Relaxed point defects in FeAl2Co3 (P-3m1)

Each is one defect in a periodic cell, named by the atoms that it adds and removes. Nearby atoms may have rearranged, and its site needn't be the most stable one. Unless it was free, the lattice is the bulk crystal's, which may come from another functional.

One Fe vacancy (Al24Co36Fe11, net moment 62.8 μB), relaxed in r2SCAN:
71
Lattice="7.9885 0 -4.9111 -3.9942 6.9182 -4.9111 3.9942 6.9182 4.9111" pbc="T T T"
Co 3.994 6.918 -7.388
Al 3.998 4.608 -6.541
Al 1.992 8.07 -6.541
Al 5.993 8.076 -6.541
Co 1.994 5.765 -5.71
Co 5.993 5.763 -5.71
Co 3.995 9.227 -5.71
Fe 5.991 3.464 -4.907
Fe 0.004 6.916 -4.907
Fe 3.994 6.918 -4.918
Fe 5.987 10.375 -4.907
Co 6.009 1.144 -4.122
Co 0.005 4.6 -4.111
Co 3.995 4.611 -4.116
Co 7.996 4.622 -4.111
Co -2.014 8.06 -4.122
Co 1.996 8.071 -4.116
Co 5.992 8.073 -4.116
Co 3.981 11.532 -4.111
Co 7.988 11.551 -4.122
Al 4.006 2.307 -3.285
Al 7.993 2.327 -3.263
Al -1.982 5.75 -3.263
Al 1.997 5.758 -3.281
Al 5.998 5.769 -3.281
Al -0.005 9.214 -3.285
Al 3.988 9.228 -3.281
Al 7.981 9.234 -3.285
Al 5.971 12.677 -3.263
Co 1.988 3.434 -2.457
Co 5.992 3.461 -2.455
Co 0.001 6.917 -2.455
Co 3.994 6.918 -2.46
Co 8.014 6.923 -2.457
Co 1.98 10.398 -2.457
Co 5.989 10.378 -2.455
Al 1.972 1.139 -1.634
Al 0.004 4.608 -1.628
Al 3.99 4.603 -1.639
Al 7.99 4.618 -1.628
Al 1.991 8.079 -1.639
Al 6.001 8.072 -1.639
Al 10.011 8.057 -1.634
Al 3.989 11.529 -1.628
Al 0 11.56 -1.634
Co -0.001 2.301 -0.773
Co 3.984 2.297 -0.804
Co 2.001 5.767 -0.791
Co 5.988 5.768 -0.791
Co 9.991 5.767 -0.773
Co -0.003 9.237 -0.804
Co 3.994 9.22 -0.791
Co 8.001 9.22 -0.804
Co 1.993 12.687 -0.773
Fe 1.998 3.461 -0.001
Fe 5.99 3.456 -0.006
Fe -0.002 6.921 -0.006
Fe 3.994 6.918 -0.027
Fe 7.986 6.918 -0.001
Fe 1.998 10.376 -0.001
Fe 5.994 10.378 -0.006
Co 3.994 4.596 0.787
Co 1.983 8.079 0.787
Co 6.005 8.08 0.787
Al 2.017 5.778 1.631
Al 5.97 5.776 1.631
Al 3.995 9.2 1.631
Co 2.013 3.481 2.454
Co 7.962 6.921 2.454
Co 2.008 10.353 2.454
Co 3.994 6.918 4.9

One Co vacancy (Al24Co35Fe12, net moment 62.7 μB), relaxed in r2SCAN:
71
Lattice="7.9885 0 -4.9111 -3.9942 6.9182 -4.9111 3.9942 6.9182 4.9111" pbc="T T T"
Co 5.978 3.481 -7.366
Co 0.025 6.919 -7.366
Co 5.979 10.355 -7.366
Al 3.994 4.641 -6.541
Al 2.022 8.057 -6.541
Al 5.967 8.057 -6.541
Co 1.984 5.756 -5.698
Co 6.005 5.758 -5.698
Co 3.993 9.24 -5.698
Fe 1.994 3.458 -4.906
Fe 5.991 3.459 -4.911
Fe 0 6.918 -4.911
Fe 3.994 6.918 -4.891
Fe 7.991 6.916 -4.906
Fe 1.998 10.38 -4.906
Fe 5.991 10.377 -4.911
Co 5.977 1.16 -4.125
Co -0.012 4.615 -4.109
Co 3.994 4.618 -4.12
Co 7.992 4.6 -4.109
Co -1.984 8.08 -4.125
Co 2.002 8.069 -4.12
Co 5.987 8.068 -4.12
Co 4.003 11.539 -4.109
Co 7.989 11.515 -4.125
Al 3.99 2.311 -3.282
Al 7.989 2.277 -3.281
Al -2.022 5.779 -3.281
Al 1.987 5.765 -3.273
Al 5.997 5.757 -3.273
Al 0.006 9.226 -3.282
Al 3.999 9.233 -3.273
Al 7.987 9.218 -3.282
Al 6.016 12.698 -3.281
Co 6.005 3.438 -2.456
Co 1.997 3.459 -2.456
Co -0.025 6.917 -2.456
Co 3.994 6.918 -2.456
Co 7.988 6.918 -2.456
Co 1.997 10.377 -2.456
Co 6.003 10.4 -2.456
Al 2.007 1.154 -1.638
Al 0.004 4.608 -1.629
Al 3.999 4.608 -1.63
Al 7.99 4.618 -1.629
Al 1.991 8.069 -1.63
Al 5.992 8.077 -1.63
Al 9.98 8.08 -1.638
Al -0.005 11.521 -1.638
Al 3.988 11.529 -1.629
Co 0 2.301 -0.791
Co 4.006 2.303 -0.802
Co 1.996 5.765 -0.798
Co 5.992 5.764 -0.798
Co 9.99 5.768 -0.791
Co -0.008 9.215 -0.802
Co 3.995 9.225 -0.798
Co 7.985 9.236 -0.802
Co 1.992 12.686 -0.791
Fe 2 3.46 -0.005
Fe 3.994 6.918 0
Fe 7.986 6.92 -0.005
Fe 1.997 10.374 -0.005
Co 3.994 4.611 0.798
Co 1.997 8.072 0.798
Co 5.992 8.071 0.798
Al 1.996 5.759 1.63
Al 5.997 5.768 1.63
Al 3.989 9.228 1.63
Co 3.994 6.918 2.456
Fe 3.994 6.918 4.891

One Al vacancy (Al23Co36Fe12, net moment 65.1 μB), relaxed in r2SCAN:
71
Lattice="7.9885 0 -4.9111 -3.9942 6.9182 -4.9111 3.9942 6.9182 4.9111" pbc="T T T"
Co 3.991 6.94 -7.403
Co 0.015 6.938 -7.336
Al 3.981 4.618 -6.546
Al 2.073 8.118 -6.494
Al 5.913 8.113 -6.494
Co 1.993 5.787 -5.705
Co 5.984 5.781 -5.708
Fe 1.992 3.466 -4.915
Fe 5.972 3.477 -4.926
Fe -0.016 6.923 -4.894
Fe 7.992 6.902 -4.894
Fe 3.991 6.952 -4.914
Fe 2.028 10.363 -4.914
Fe 5.963 10.358 -4.914
Co 6.025 1.177 -4.084
Co -0.006 4.611 -4.106
Co 3.987 4.634 -4.119
Co 7.993 4.57 -4.084
Co -2.035 8.088 -4.084
Co 1.971 8.057 -4.088
Co 6.017 8.055 -4.088
Co 7.973 11.513 -4.119
Co 3.995 11.56 -4.088
Al 3.994 9.224 -3.4
Al 3.989 2.31 -3.28
Al -1.998 5.758 -3.28
Al 1.983 5.768 -3.273
Al 5.999 5.77 -3.276
Al 0.001 9.215 -3.276
Al 7.993 9.21 -3.273
Al 5.983 12.687 -3.276
Co 7.988 2.306 -3.193
Co 1.996 3.463 -2.454
Co 6.012 3.451 -2.491
Co 3.994 6.932 -2.466
Co 2.01 10.37 -2.466
Co 5.979 10.37 -2.466
Co 9.983 10.374 -2.454
Co -0.025 6.921 -2.425
Co 7.998 6.895 -2.425
Al 1.998 1.158 -1.617
Al 7.991 4.523 -1.583
Al -0.005 4.61 -1.617
Al 4.006 4.62 -1.635
Al 1.996 8.072 -1.622
Al 5.991 8.069 -1.622
Al 9.99 8.068 -1.617
Al 0.001 11.516 -1.635
Al 3.996 11.531 -1.622
Co 4.012 2.304 -0.797
Co 2.001 5.764 -0.795
Co 6.012 5.757 -0.793
Co 9.975 5.751 -0.797
Co -0.017 9.21 -0.793
Co 3.994 9.224 -0.808
Co 7.988 9.229 -0.795
Co 1.994 12.68 -0.795
Co 0 2.306 -0.706
Fe 2.022 3.466 -0.015
Fe 4.003 6.919 -0.004
Fe 8.001 6.929 0.017
Fe 1.993 10.369 -0.004
Fe -0.006 13.811 -0.015
Co 4.017 4.607 0.792
Co 2.001 8.066 0.805
Co 5.994 8.076 0.805
Al 2.003 5.768 1.631
Al 6.001 5.776 1.638
Al 3.994 9.224 1.633
Co 1.98 3.445 2.42
Co 3.998 6.917 2.457
